Computed properties of Bi4As2Se3O (Cm)

This crystal was built from Bi2AsS2 (C2/m; itself a constructed crystal) by replacing 75% of the S by Se in an ordered pattern, then replacing S by O.

Structure relaxed by r2SCAN in our DFT code. Also run on that structure: the hybrid HSE06 (VASP). Relaxed separately: PBEsol (our DFT code).

Computing times, on virtual CPUs of a shared AMD EPYC server
Method | k-points | One run
r2SCAN (our DFT code) | 7×7×2 | 2.9 min on 1 CPU
PBEsol (our DFT code) | 7×7×2 | 90 s on 1 CPU
HISS (our DFT code) | 5×5×2 | 3.1 min on 2 CPUs
HSE06 (VASP) | 5×5×2 | not given
One run is the wall time to compute the 10-atom cell from scratch, at fixed geometry with those k-points, plus any analysis of its bands, orbitals and charges, which differs between methods. Semilocal runs correct the energies, forces and stresses of HISS (our DFT code) and HSE06 (VASP) for a coarse k-mesh, and a single run's time leaves them out.

Spin-orbit coupling is left out of the properties listed below, though the crystal holds Bi. The HSE06 k-mesh is coarse, which can put its gap about 0.05 eV off.

The crystal is monoclinic (Cm). Its primitive cell in POSCAR format:
Bi4As2Se3O
1.0
5.5891 -2.0355 -0.1635
5.5891 2.0355 -0.1635
-5.3008 0 12.2625
Se O As Bi
3 1 2 4
Direct
0.3558 0.3558 0.4193
0.4475 0.4475 0.7619
0.5226 0.5226 0.2453
0.7006 0.7006 0.5326
0.1019 0.1019 0.0133
0.8768 0.8768 0.9966
0.1154 0.1154 0.4205
0.9056 0.9056 0.5973
0.2597 0.2597 0.8448
0.714 0.714 0.1685

At 0 K, r2SCAN finds it unstable, with imaginary vibration at the zone centre (down to 41i cm⁻¹), though PBEsol finds no imaginary vibration at the zone centre.

Property | Method and value
Band gap (eV) | r2SCAN gives 0.56, HSE06 gives 0.73, PBEsol gives 0.16
Formation energy (eV/atom) | r2SCAN gives −0.363, PBEsol gives −0.317
Volume per atom (Å³) | r2SCAN gives 27.55, PBEsol gives 25.77
Bulk modulus (GPa) | PBEsol gives 36
Harmonic-mean electron mass (m_e) | r2SCAN gives 0.243
Harmonic-mean hole mass (m_e) | r2SCAN gives 0.28

In r2SCAN the gap is indirect; the valence edge is mainly As p, Bi p and Se p.